Relaxed structures from a DFT study of interstitial H in amorphous In-Zn oxide (In:Zn = 1:5)

They can include metastable forms and reference structures, such as a clean host or a free molecule. Learned potentials proposed many of the starting structures, and made any amorphous part.

A periodic cell (HIn12O78Zn60, charge +1), relaxed in r2SCAN:
151
Lattice="12.3083 0 0 0 12.3083 0 0 0 12.3083" pbc="T T T"
O 2.839 4.938 0.042
Zn 9.791 8.287 0.044
O 0.414 0.242 0.153
Zn 7.456 6.204 0.205
Zn 8.537 10.935 0.253
Zn 6.172 12.295 0.268
O 9.571 5.556 0.37
Zn 6.304 2.877 0.591
Zn 9.384 1.869 0.82
O 0.395 6.921 0.946
Zn 3.28 10.183 0.982
Zn 11.231 11.626 1.007
O 3.071 1.422 1.093
O 3.132 8.088 1.087
O 4.915 3.962 1.343
O 4.95 10.969 1.325
Zn 3.072 3.346 1.416
In 2.31 6.15 1.641
In 0.742 8.875 1.596
O 7.932 2.837 1.654
Zn 4.972 7.642 1.748
Zn 1.423 0.516 1.775
Zn 8.662 4.538 1.936
In 11.105 5.983 1.886
O 9.868 7.818 1.954
O 10.39 0.767 2.099
O 6.03 0.977 2.068
O 8.352 10.657 2.187
O 7.31 5.879 2.312
O 11.8 10.289 2.376
O 1.778 4.303 2.466
Zn 6.464 10.479 2.458
O 2.503 11.258 2.532
In 4.222 0.243 2.641
O 10.389 4.144 2.749
Zn 5.548 4.966 2.862
Zn 8.006 7.603 2.889
O 6.253 8.551 2.873
Zn 9.944 9.536 2.946
O 4.101 6.31 2.974
Zn 11.253 2.264 3.065
Zn 6.974 2.188 3.249
Zn 9.076 12.171 3.193
O 0.497 1.01 3.439
O 1.542 8.298 3.463
O 12.049 5.904 3.859
Zn 12.018 11.483 3.965
Zn 2.271 10.081 4.081
O 5.846 3.508 4.177
Zn 1.311 4.673 4.235
O 8.142 1.075 4.339
O 10.198 11.01 4.347
Zn 3.161 7.259 4.358
O 5.785 11.119 4.365
O 8.789 8.497 4.491
Zn 10.652 4.708 4.624
Zn 5.678 9.098 4.628
O 3.649 0.882 4.703
Zn 0.373 7.447 4.768
O 3.692 9.057 4.913
O 10.945 2.757 4.982
In 1.611 1.05 5.25
O 1.205 11.233 5.272
Zn 4.756 2.376 5.432
Zn 7.185 12.111 5.41
O 1.498 3.198 5.522
O 2.123 6.079 5.516
Zn 9.264 2.063 5.559
Zn 6.344 4.39 5.846
Zn 8.445 7.167 5.761
Zn 4.596 11.794 5.795
O 11.801 8.679 5.903
O 9.996 5.874 5.987
In 9.831 9.772 5.984
O 7.981 3.377 6.294
O 5.857 1.038 6.45
Zn 12.127 2.797 6.527
O 7.195 5.957 6.55
O 5.829 8.655 6.492
Zn 2.619 4.474 6.614
O 8.08 10.917 6.635
O 4.493 3.914 6.656
Zn 3.829 9.096 6.847
Zn 0.539 10.137 6.838
H 3.289 6.604 6.931
Zn 11.004 7.268 7.029
O 11.118 11.047 7.204
O 0.848 1.227 7.328
O 9.232 1.308 7.37
O 9.274 8.146 7.425
In 8.954 4.771 7.452
Zn 6.066 7.124 7.55
Zn 7.321 1.929 7.595
Zn 6.608 10.063 7.564
O 4.649 10.972 7.606
O 10.917 3.788 7.709
O 3.635 7.161 7.662
O 2.159 9.528 7.824
Zn 9.386 11.793 7.865
O 0.04 6.83 8.249
Zn 5.064 0.495 8.348
O 1.728 4.152 8.353
Zn 1.71 7.759 8.44
Zn 12.236 4.925 8.467
Zn 12.15 12.212 8.481
Zn 4.672 3.596 8.626
Zn 1.903 2.178 8.685
Zn 10.246 2.28 8.694
O 6.596 3.376 8.821
O 3.827 1.815 8.986
O 6.845 0.496 9.094
Zn 3.327 10.395 9.235
O 7.209 9.363 9.252
O 8.982 5.573 9.39
O 6.291 6.784 9.39
In 8.717 7.763 9.451
Zn 4.261 6.785 9.58
O 0.274 10.737 9.642
O 9.44 11.341 9.725
O 11.436 1.21 9.784
Zn 7.023 5.002 9.821
O 4.087 4.91 9.973
Zn 7.5 11.213 9.963
O 8.994 2.683 10.174
O 4.128 8.729 10.175
Zn 7.088 2.085 10.318
O 1.808 6.989 10.29
Zn 10.908 10.147 10.323
Zn 12.094 6.986 10.361
In 1.967 4.715 10.5
O 12.034 4.998 10.472
O 10.611 8.158 10.487
O 3.111 11.707 10.611
Zn 9.725 0.75 10.686
O 1.779 2.505 10.713
In 6.136 8.655 11.012
In 10.077 4.308 11.083
Zn 1.244 11.343 11.149
In 3.535 1.353 11.173
Zn 0.043 1.924 11.447
O 8.071 7.821 11.517
Zn 2.682 8.25 11.47
O 5.596 1.596 11.555
O 6.796 4.526 11.668
O 6.79 10.606 11.687
Zn 4.835 5.124 11.943
O 8.373 0.547 12.059
O 10.319 10.261 12.249
O 10.887 2.797 12.306
O 5.54 7.032 12.306
O 1.646 9.782 12.25

A periodic cell (HIn12O78Zn60, charge +1), relaxed in HSE06:
151
Lattice="12.3083 0 0 0 12.3083 0 0 0 12.3083" pbc="T T T"
O 2.828 4.946 0.033
Zn 9.78 8.285 0.034
O 0.412 0.233 0.158
Zn 7.441 6.201 0.198
Zn 8.525 10.943 0.263
Zn 6.157 12.293 0.263
O 9.597 5.548 0.361
Zn 6.289 2.875 0.604
Zn 9.366 1.857 0.831
O 0.403 6.925 0.985
Zn 3.29 10.175 1.006
Zn 11.231 11.616 1.01
O 3.065 1.43 1.09
O 3.137 8.085 1.094
O 4.906 3.975 1.336
O 4.954 10.985 1.338
Zn 3.067 3.355 1.407
In 2.322 6.149 1.63
In 0.754 8.874 1.602
O 7.925 2.845 1.659
Zn 4.984 7.632 1.748
Zn 1.423 0.517 1.775
Zn 8.668 4.543 1.914
In 11.106 5.993 1.892
O 9.867 7.81 1.946
O 10.389 0.765 2.104
O 6.013 0.992 2.076
O 8.348 10.664 2.194
O 7.312 5.886 2.297
O 11.808 10.277 2.372
O 1.793 4.323 2.466
Zn 6.459 10.485 2.482
O 2.517 11.269 2.537
In 4.211 0.264 2.622
O 10.392 4.166 2.742
Zn 5.549 4.96 2.861
Zn 8.001 7.61 2.885
O 6.249 8.555 2.883
Zn 9.943 9.533 2.942
O 4.1 6.311 2.97
Zn 11.249 2.263 3.07
Zn 9.089 12.164 3.206
Zn 6.983 2.183 3.255
O 0.501 1.01 3.445
O 1.547 8.318 3.465
O 12.053 5.907 3.859
Zn 12.024 11.48 3.958
Zn 2.281 10.091 4.086
O 5.856 3.511 4.184
Zn 1.329 4.686 4.234
O 8.151 1.072 4.347
Zn 3.163 7.269 4.349
O 10.209 11 4.349
O 5.804 11.113 4.386
O 8.806 8.492 4.488
Zn 10.66 4.714 4.62
Zn 5.672 9.104 4.641
O 3.645 0.883 4.694
Zn 0.372 7.458 4.749
O 3.692 9.062 4.923
O 10.937 2.764 4.977
In 1.616 1.051 5.243
O 1.209 11.243 5.269
Zn 4.759 2.374 5.426
Zn 7.195 12.114 5.424
O 1.503 3.192 5.511
O 2.146 6.08 5.517
Zn 9.262 2.066 5.574
Zn 8.474 7.17 5.769
Zn 4.604 11.803 5.79
Zn 6.348 4.378 5.865
O 11.797 8.676 5.898
O 10.012 5.878 5.991
In 9.837 9.774 5.98
O 7.992 3.384 6.32
O 5.858 1.037 6.452
Zn 12.131 2.794 6.515
O 7.208 5.957 6.529
O 5.823 8.646 6.503
Zn 2.624 4.466 6.611
O 8.088 10.903 6.636
O 4.495 3.901 6.66
Zn 0.539 10.136 6.825
H 3.247 6.623 6.91
Zn 3.825 9.091 6.857
Zn 11.008 7.283 7.038
O 11.115 11.037 7.206
O 0.854 1.225 7.312
O 9.228 1.303 7.377
In 8.97 4.785 7.44
O 9.28 8.154 7.431
Zn 6.084 7.109 7.537
Zn 7.322 1.932 7.611
Zn 6.616 10.047 7.564
O 4.646 10.973 7.604
O 10.922 3.791 7.696
O 3.603 7.155 7.651
O 2.15 9.529 7.831
Zn 9.384 11.787 7.864
Zn 5.07 0.49 8.347
O 0.039 6.824 8.252
O 1.728 4.148 8.355
Zn 1.71 7.756 8.447
Zn 12.238 4.918 8.474
Zn 12.139 12.214 8.484
Zn 4.663 3.586 8.634
Zn 1.904 2.177 8.681
Zn 10.237 2.296 8.687
O 6.582 3.367 8.833
O 3.823 1.803 8.988
O 6.842 0.488 9.104
Zn 3.331 10.396 9.236
O 7.219 9.352 9.254
O 8.975 5.584 9.363
O 6.273 6.774 9.377
In 8.725 7.761 9.45
Zn 4.258 6.782 9.559
O 0.262 10.75 9.657
O 9.436 11.356 9.729
O 11.43 1.224 9.769
Zn 7.034 4.997 9.817
O 4.072 4.911 9.973
Zn 7.505 11.207 9.98
O 8.991 2.705 10.168
O 4.131 8.727 10.18
Zn 7.075 2.081 10.322
O 1.801 6.986 10.297
Zn 12.085 6.976 10.345
Zn 10.896 10.152 10.328
In 1.967 4.714 10.497
O 12.03 4.988 10.473
O 10.605 8.158 10.477
O 3.106 11.715 10.609
Zn 9.713 0.77 10.675
O 1.786 2.508 10.717
In 6.14 8.645 10.996
In 10.09 4.29 11.097
In 3.526 1.35 11.164
Zn 1.248 11.328 11.159
Zn 0.044 1.905 11.437
O 8.066 7.806 11.499
Zn 2.686 8.244 11.474
O 5.574 1.595 11.562
O 6.792 4.524 11.663
O 6.782 10.589 11.691
Zn 4.834 5.127 11.934
O 8.36 0.549 12.052
O 10.872 2.764 12.29
O 5.534 7.045 12.295
O 1.656 9.775 12.269
O 10.301 10.26 12.253

A periodic cell (HIn12O78Zn60, charge -1), relaxed in r2SCAN:
151
Lattice="12.3083 0 0 0 12.3083 0 0 0 12.3083" pbc="T T T"
O 10.928 2.904 0.03
O 1.525 9.711 0.038
O 2.921 4.919 0.058
O 9.803 5.849 0.086
Zn 7.723 6.237 0.116
O 5.737 7.014 0.067
O 0.449 0.303 0.151
Zn 8.571 11.009 0.227
Zn 6.066 12.265 0.268
Zn 6.365 2.957 0.549
O 0.487 6.771 0.818
Zn 9.364 2.067 0.866
O 3.229 8.032 1.023
Zn 11.227 11.712 0.983
O 3.129 1.405 1.11
Zn 3.159 10.045 1.164
O 4.883 10.873 1.34
Zn 3.148 3.328 1.401
O 4.995 4.02 1.377
In 0.333 8.766 1.548
In 2.308 6.143 1.639
Zn 4.978 7.583 1.741
Zn 1.455 0.515 1.793
O 7.882 2.99 1.753
In 11.129 5.88 1.753
H 8.152 6.499 1.8
O 10.553 8.015 1.79
O 6.078 0.826 2.069
O 10.315 0.832 2.088
O 8.334 10.613 2.15
Zn 6.45 10.41 2.39
O 11.827 10.469 2.362
O 1.882 4.266 2.495
Zn 8.315 4.664 2.555
O 2.507 11.292 2.604
In 4.267 0.16 2.739
O 10.194 4.23 2.73
O 6.152 8.53 2.944
Zn 9.861 9.469 2.916
O 4.042 6.319 3.011
Zn 11.22 2.233 3.097
Zn 5.281 4.825 3.098
Zn 6.9 2.103 3.242
Zn 7.666 7.349 3.191
Zn 9.036 12.144 3.153
O 1.437 8.31 3.341
O 0.472 1.009 3.436
O 12.068 5.827 3.746
O 7.077 5.528 3.787
Zn 11.956 11.501 3.991
Zn 2.096 10.056 4.06
O 5.656 3.237 4.207
O 8.122 1.033 4.339
Zn 1.377 4.599 4.272
Zn 3.065 7.308 4.336
O 10.128 10.968 4.327
O 8.815 8.379 4.42
O 5.704 11.145 4.369
Zn 10.653 4.751 4.584
Zn 0.335 7.38 4.698
Zn 5.53 9.16 4.654
O 3.629 0.845 4.794
O 3.562 9.086 4.933
O 10.923 2.789 4.952
In 1.589 1.046 5.257
O 1.126 11.234 5.31
O 1.967 6.144 5.424
Zn 7.127 12.113 5.434
Zn 9.264 2.037 5.533
O 1.521 3.15 5.527
Zn 6.546 4.484 5.514
Zn 4.638 2.414 5.637
Zn 8.408 7.132 5.809
O 11.79 8.654 5.844
Zn 4.533 11.771 5.877
O 10.002 5.858 5.995
In 9.822 9.746 5.965
O 8.001 3.363 6.244
O 5.839 1.027 6.513
Zn 12.172 2.868 6.478
O 5.772 8.577 6.478
O 8.038 10.877 6.62
O 4.534 4.055 6.688
O 7.221 5.924 6.692
Zn 2.907 5.145 6.833
Zn 3.781 8.869 6.862
Zn 0.531 10.072 6.863
Zn 11.021 7.25 7.004
O 11.111 11.008 7.229
O 9.225 1.295 7.349
O 0.856 1.252 7.363
O 9.293 8.161 7.385
In 8.951 4.736 7.458
Zn 5.81 6.91 7.488
Zn 6.559 9.977 7.546
Zn 7.309 1.964 7.582
O 10.946 3.767 7.697
O 3.706 6.939 7.68
O 4.644 10.955 7.662
O 2.163 9.43 7.829
Zn 9.364 11.772 7.837
O 0.079 6.791 8.186
O 1.863 4.267 8.35
Zn 1.827 7.576 8.342
Zn 5.085 0.478 8.392
Zn 0.006 4.88 8.42
Zn 12.2 12.227 8.485
Zn 1.983 2.281 8.602
Zn 4.733 3.649 8.613
Zn 10.28 2.24 8.662
O 6.654 3.386 8.86
O 3.877 1.852 8.99
O 6.868 0.53 9.125
Zn 3.326 10.365 9.224
O 7.205 9.417 9.251
O 9.016 5.592 9.364
O 6.352 6.852 9.388
In 8.682 7.778 9.388
Zn 4.279 6.839 9.609
O 0.324 10.768 9.651
O 9.45 11.389 9.711
O 11.459 1.218 9.806
Zn 7.026 5.055 9.806
O 4.203 4.942 10.031
Zn 7.515 11.234 9.951
O 9.057 2.711 10.149
Zn 7.152 2.088 10.345
O 1.838 6.979 10.266
Zn 12.111 6.972 10.286
O 10.658 8.197 10.347
O 4.141 8.756 10.255
Zn 10.925 10.181 10.27
O 12.108 4.979 10.405
In 2.042 4.743 10.513
O 3.102 11.709 10.596
Zn 9.769 0.773 10.717
O 1.805 2.539 10.685
In 10.135 4.354 11.01
In 6.164 8.674 11.033
In 3.531 1.359 11.167
Zn 1.263 11.302 11.218
Zn 0.063 1.98 11.445
O 8.145 7.938 11.459
Zn 2.607 8.27 11.482
O 5.609 1.632 11.586
O 6.934 4.577 11.68
O 6.804 10.661 11.697
Zn 4.926 5.189 11.979
O 8.437 0.658 12.09
Zn 9.919 8.233 12.244
O 10.345 10.331 12.195

A periodic cell (HIn12O78Zn60, charge -1), relaxed in HSE06:
151
Lattice="12.3083 0 0 0 12.3083 0 0 0 12.3083" pbc="T T T"
O 10.919 2.876 0.016
O 2.911 4.921 0.047
O 9.807 5.826 0.091
Zn 7.717 6.24 0.094
O 5.729 7.029 0.054
O 1.522 9.7 0.05
O 0.446 0.293 0.151
Zn 8.551 11.032 0.244
Zn 6.027 12.251 0.268
Zn 6.351 2.955 0.551
Zn 9.354 2.057 0.869
O 0.492 6.775 0.852
O 3.222 8.03 1.031
Zn 11.228 11.703 0.987
O 3.122 1.404 1.109
Zn 3.157 10.041 1.172
Zn 3.141 3.33 1.391
O 4.985 4.021 1.371
O 4.877 10.879 1.353
In 2.315 6.133 1.626
In 0.343 8.763 1.562
Zn 4.977 7.588 1.736
Zn 1.451 0.509 1.789
O 7.871 2.983 1.752
In 11.124 5.904 1.756
H 8.159 6.505 1.788
O 10.557 8.023 1.776
O 6.059 0.815 2.084
O 10.314 0.831 2.09
O 8.327 10.625 2.16
Zn 6.44 10.431 2.432
O 11.826 10.457 2.361
O 1.892 4.276 2.491
Zn 8.318 4.673 2.51
O 2.511 11.293 2.608
In 4.244 0.176 2.722
O 10.191 4.264 2.719
O 6.143 8.536 2.95
Zn 9.857 9.471 2.916
O 4.038 6.317 2.998
Zn 11.228 2.22 3.103
Zn 5.282 4.823 3.089
Zn 6.9 2.091 3.243
Zn 7.653 7.357 3.196
Zn 9.052 12.141 3.169
O 1.437 8.326 3.349
O 0.476 0.999 3.441
O 12.068 5.831 3.742
O 7.084 5.53 3.761
Zn 11.966 11.489 3.989
Zn 2.113 10.06 4.071
O 5.673 3.249 4.213
O 8.127 1.03 4.346
Zn 1.383 4.601 4.267
Zn 3.062 7.306 4.319
O 10.139 10.96 4.335
O 8.822 8.379 4.418
O 5.722 11.133 4.391
Zn 10.656 4.759 4.574
Zn 0.345 7.377 4.695
Zn 5.526 9.156 4.667
O 3.628 0.848 4.784
O 10.911 2.795 4.94
O 3.564 9.074 4.941
In 1.597 1.043 5.249
O 1.136 11.24 5.309
O 1.974 6.143 5.418
Zn 7.138 12.111 5.446
Zn 9.261 2.04 5.543
O 1.506 3.133 5.503
Zn 6.602 4.489 5.481
Zn 4.651 2.424 5.635
Zn 8.437 7.142 5.82
O 11.789 8.65 5.844
Zn 4.544 11.784 5.872
O 10.02 5.867 5.999
In 9.831 9.747 5.968
O 8.023 3.376 6.267
O 5.843 1.03 6.514
Zn 12.167 2.851 6.464
O 5.772 8.57 6.488
O 8.049 10.865 6.622
O 4.51 4.042 6.704
O 7.238 5.926 6.677
Zn 2.907 5.151 6.839
Zn 3.778 8.854 6.866
Zn 0.534 10.07 6.855
Zn 11.027 7.266 7.017
O 11.11 11.004 7.226
O 0.862 1.249 7.348
O 9.224 1.297 7.355
In 8.974 4.758 7.448
O 9.299 8.172 7.394
Zn 5.824 6.901 7.481
Zn 6.565 9.968 7.548
Zn 7.312 1.974 7.593
O 10.954 3.774 7.684
O 3.703 6.938 7.687
O 4.647 10.96 7.66
O 2.163 9.429 7.836
Zn 9.364 11.773 7.832
O 0.08 6.791 8.195
Zn 5.095 0.478 8.389
O 1.855 4.265 8.357
Zn 0.004 4.881 8.432
Zn 1.828 7.582 8.365
Zn 12.189 12.234 8.484
Zn 1.985 2.283 8.594
Zn 4.723 3.638 8.622
Zn 10.271 2.263 8.658
O 6.638 3.367 8.876
O 3.869 1.836 8.994
O 6.87 0.517 9.13
Zn 3.343 10.367 9.225
O 9.016 5.599 9.347
O 7.209 9.406 9.255
O 6.351 6.837 9.38
In 8.683 7.774 9.389
Zn 4.294 6.836 9.604
O 0.312 10.781 9.657
O 9.447 11.399 9.706
O 11.453 1.233 9.79
Zn 7.041 5.038 9.801
O 4.19 4.942 10.034
Zn 7.521 11.224 9.965
O 9.057 2.735 10.145
Zn 7.145 2.068 10.349
O 1.83 6.976 10.279
Zn 12.101 6.966 10.28
O 10.649 8.2 10.343
O 4.149 8.753 10.264
Zn 10.914 10.187 10.269
O 12.103 4.973 10.412
In 2.043 4.743 10.508
O 3.103 11.709 10.604
Zn 9.762 0.787 10.7
O 1.814 2.542 10.691
In 10.146 4.341 11.028
In 6.169 8.672 11.026
In 3.522 1.353 11.155
Zn 1.265 11.286 11.221
Zn 0.066 1.965 11.435
O 8.142 7.932 11.446
Zn 2.612 8.264 11.489
O 5.586 1.621 11.593
O 6.922 4.577 11.679
O 6.793 10.652 11.7
Zn 4.925 5.191 11.973
O 8.428 0.67 12.072
Zn 9.908 8.261 12.237
O 10.32 10.346 12.193

A periodic cell (HIn12O78Zn60, charge -1), relaxed in r2SCAN:
151
Lattice="12.3083 0 0 0 12.3083 0 0 0 12.3083" pbc="T T T"
O 2.834 4.908 0.115
O 1.531 9.697 0.084
O 0.443 0.27 0.166
Zn 7.535 6.136 0.226
Zn 6.093 0.021 0.26
Zn 8.531 11.042 0.251
O 9.537 5.455 0.443
Zn 6.383 2.9 0.648
O 0.521 6.759 0.891
Zn 9.266 1.922 0.961
H 11.434 3.309 0.971
O 3.295 8.074 1.044
Zn 11.221 11.707 1.018
O 3.067 1.428 1.125
Zn 3.205 10.061 1.189
O 4.973 3.992 1.337
O 4.908 10.997 1.345
Zn 3.114 3.339 1.46
In 0.324 8.738 1.567
In 2.4 6.211 1.714
Zn 5.094 7.614 1.719
Zn 1.444 0.471 1.812
O 7.979 3.048 1.827
O 11.792 3.698 1.816
In 11.196 5.801 1.807
O 10.489 7.989 1.772
O 10.366 0.82 2.132
O 6.029 1.046 2.064
O 8.357 10.677 2.185
O 7.178 5.974 2.286
Zn 8.715 4.721 2.433
O 11.795 10.426 2.394
Zn 6.461 10.531 2.431
O 2.528 11.273 2.62
In 4.246 0.248 2.706
O 2.283 4.431 2.765
Zn 5.43 4.952 2.934
O 6.197 8.657 2.925
Zn 9.911 9.521 2.917
Zn 11.454 2.247 3.068
O 4.219 6.46 3.078
Zn 7.762 7.522 3.167
Zn 9.083 12.183 3.228
Zn 6.941 2.235 3.306
O 1.424 8.258 3.357
O 0.523 0.915 3.506
O 11.968 5.75 3.832
Zn 11.984 11.458 4.04
Zn 2.101 10.018 4.059
O 5.77 3.506 4.228
Zn 1.255 4.602 4.309
O 8.087 1.059 4.352
Zn 10.237 4.895 4.357
Zn 3.09 7.252 4.395
O 8.845 8.419 4.435
O 10.147 10.985 4.379
O 5.703 11.196 4.367
Zn 5.5 9.195 4.635
Zn 0.305 7.338 4.718
O 3.614 0.903 4.759
O 10.81 2.95 4.796
O 3.555 9.07 4.943
In 1.584 1.02 5.339
O 1.159 11.186 5.352
Zn 9.233 2.125 5.486
Zn 4.601 2.455 5.508
O 1.457 3.137 5.535
O 1.91 6.18 5.473
Zn 7.124 12.142 5.468
Zn 8.432 7.169 5.828
Zn 6.311 4.384 5.886
O 11.767 8.644 5.856
Zn 4.534 11.818 5.859
O 9.972 5.883 6.035
In 9.816 9.765 6.012
Zn 12.055 2.972 6.34
O 7.949 3.379 6.318
O 5.8 1.092 6.478
O 5.752 8.639 6.479
O 7.144 5.972 6.564
O 4.443 4.029 6.687
O 8.023 10.895 6.65
Zn 2.826 5.172 6.871
Zn 3.752 8.893 6.87
Zn 0.523 10.038 6.883
Zn 11.01 7.249 7.024
O 9.223 1.28 7.264
O 11.094 10.97 7.285
O 0.816 1.243 7.359
O 9.263 8.171 7.419
In 8.943 4.757 7.47
Zn 5.795 6.981 7.472
Zn 7.312 1.941 7.614
Zn 6.54 10.009 7.579
O 10.917 3.778 7.676
O 3.687 6.942 7.695
O 4.617 10.994 7.652
O 2.148 9.418 7.864
Zn 9.358 11.793 7.871
O 0.037 6.801 8.248
Zn 5.029 0.524 8.366
O 1.792 4.296 8.398
Zn 1.804 7.57 8.388
Zn 12.232 4.883 8.498
Zn 12.209 12.198 8.481
Zn 10.276 2.209 8.588
Zn 1.89 2.304 8.599
Zn 4.609 3.642 8.647
O 6.535 3.433 8.793
O 3.789 1.852 8.989
O 6.809 0.564 9.115
Zn 3.315 10.375 9.236
O 7.201 9.434 9.286
O 8.962 5.601 9.386
O 6.339 6.863 9.35
In 8.647 7.78 9.434
Zn 4.27 6.844 9.625
O 11.428 1.195 9.731
O 0.291 10.746 9.68
Zn 6.95 5.063 9.793
O 9.403 11.476 9.759
O 8.938 2.722 9.984
O 4.118 4.955 10.05
Zn 7.471 11.283 9.978
Zn 7.017 2.186 10.323
O 1.772 6.988 10.32
Zn 12.051 7.004 10.314
O 4.119 8.761 10.253
Zn 10.865 10.238 10.279
O 10.589 8.226 10.408
O 11.951 5.002 10.488
In 1.952 4.766 10.577
O 3.074 11.709 10.611
Zn 9.684 0.923 10.737
O 1.754 2.553 10.691
In 9.944 4.316 11.028
In 6.148 8.674 11.047
In 3.481 1.366 11.176
Zn 1.253 11.251 11.238
Zn 0.05 1.863 11.352
O 8.109 7.834 11.546
Zn 2.613 8.262 11.515
O 5.544 1.653 11.576
O 6.882 4.459 11.622
O 6.782 10.645 11.712
Zn 4.861 5.104 11.963
O 8.285 0.661 12.104
O 10.692 2.599 12.063
O 10.304 10.373 12.215
O 5.629 6.981 12.274
Zn 9.827 8.366 12.293

A periodic cell (HIn12O78Zn60, charge -1), relaxed in HSE06:
151
Lattice="12.3083 0 0 0 12.3083 0 0 0 12.3083" pbc="T T T"
O 2.827 4.907 0.096
O 1.528 9.688 0.093
O 0.437 0.264 0.163
Zn 7.529 6.135 0.219
Zn 6.067 0.012 0.261
Zn 8.515 11.054 0.268
O 9.552 5.46 0.424
Zn 6.368 2.898 0.651
Zn 9.267 1.922 0.949
O 0.519 6.76 0.923
H 11.418 3.317 0.978
Zn 11.22 11.697 1.017
O 3.059 1.426 1.121
O 3.284 8.066 1.054
Zn 3.203 10.054 1.199
O 4.96 3.991 1.33
Zn 3.106 3.34 1.446
O 4.904 10.998 1.36
In 0.332 8.733 1.58
In 2.398 6.193 1.69
Zn 5.088 7.601 1.721
Zn 1.438 0.467 1.807
O 7.971 3.039 1.819
O 11.753 3.705 1.826
In 11.19 5.808 1.817
O 10.499 7.995 1.76
O 10.357 0.815 2.127
O 6.011 1.04 2.077
O 8.345 10.678 2.193
O 7.172 5.981 2.272
Zn 8.705 4.72 2.418
O 11.801 10.419 2.389
Zn 6.449 10.531 2.466
O 2.532 11.279 2.622
In 4.227 0.258 2.688
O 2.254 4.429 2.737
Zn 5.433 4.944 2.926
O 6.181 8.651 2.938
Zn 9.914 9.52 2.916
Zn 11.438 2.244 3.072
O 4.2 6.438 3.059
Zn 7.755 7.531 3.156
Zn 9.09 12.176 3.235
Zn 6.946 2.224 3.302
O 1.421 8.281 3.366
O 0.518 0.916 3.504
O 11.975 5.76 3.832
Zn 11.986 11.457 4.032
Zn 2.114 10.028 4.068
O 5.785 3.51 4.232
Zn 1.268 4.609 4.305
O 8.093 1.055 4.357
Zn 10.256 4.903 4.365
Zn 3.083 7.26 4.365
O 8.844 8.415 4.433
O 10.154 10.974 4.381
O 5.718 11.185 4.392
Zn 0.318 7.34 4.719
Zn 5.5 9.194 4.654
O 3.612 0.904 4.75
O 10.801 2.942 4.803
O 3.556 9.063 4.949
In 1.587 1.022 5.323
O 1.162 11.197 5.346
Zn 9.223 2.129 5.499
Zn 4.611 2.457 5.499
O 1.45 3.123 5.512
O 1.927 6.178 5.465
Zn 7.132 12.142 5.477
Zn 8.459 7.175 5.839
Zn 6.322 4.381 5.896
O 11.764 8.643 5.858
Zn 4.54 11.827 5.856
O 9.992 5.896 6.048
In 9.821 9.765 6.009
Zn 12.054 2.952 6.333
O 7.962 3.392 6.347
O 5.804 1.094 6.48
O 7.154 5.979 6.548
O 5.747 8.641 6.496
O 4.452 4.025 6.69
O 8.033 10.886 6.651
Zn 2.844 5.183 6.872
Zn 3.745 8.873 6.87
Zn 0.525 10.041 6.869
Zn 11.013 7.275 7.048
O 0.823 1.241 7.342
O 9.22 1.285 7.277
O 11.093 10.972 7.274
O 9.266 8.185 7.431
In 8.966 4.774 7.46
Zn 5.813 6.981 7.469
Zn 7.316 1.947 7.631
Zn 6.546 10.008 7.584
O 10.927 3.783 7.67
O 3.687 6.942 7.704
O 4.619 11.005 7.656
O 2.148 9.422 7.866
Zn 9.36 11.793 7.863
O 0.047 6.802 8.252
Zn 5.04 0.527 8.365
O 1.799 4.294 8.397
Zn 1.81 7.581 8.412
Zn 12.242 4.885 8.495
Zn 12.194 12.206 8.479
Zn 10.265 2.234 8.593
Zn 1.896 2.302 8.589
Zn 4.608 3.633 8.653
O 6.527 3.417 8.81
O 3.787 1.844 8.991
O 6.812 0.556 9.124
Zn 3.333 10.38 9.233
O 6.346 6.852 9.344
O 7.204 9.426 9.294
O 8.965 5.603 9.369
In 8.643 7.775 9.437
Zn 4.291 6.843 9.622
O 11.422 1.208 9.72
O 0.278 10.759 9.684
Zn 6.971 5.049 9.79
O 9.402 11.48 9.751
O 8.942 2.741 9.999
O 4.113 4.955 10.046
Zn 7.481 11.277 9.995
Zn 7.013 2.17 10.333
O 1.771 6.982 10.331
Zn 12.048 6.997 10.304
O 4.127 8.761 10.26
Zn 10.857 10.237 10.28
O 10.582 8.221 10.399
O 11.953 4.996 10.48
In 1.961 4.763 10.563
O 3.07 11.713 10.613
Zn 9.68 0.924 10.722
O 1.76 2.554 10.69
In 9.964 4.316 11.034
In 6.154 8.674 11.044
In 3.47 1.361 11.167
Zn 1.253 11.238 11.239
Zn 0.05 1.856 11.346
O 8.105 7.83 11.536
Zn 2.62 8.258 11.521
O 5.522 1.643 11.582
O 6.866 4.463 11.622
O 6.772 10.637 11.717
Zn 4.865 5.107 11.956
O 8.279 0.666 12.09
O 10.702 2.607 12.063
O 10.282 10.378 12.211
O 5.621 6.999 12.263
Zn 9.826 8.37 12.284
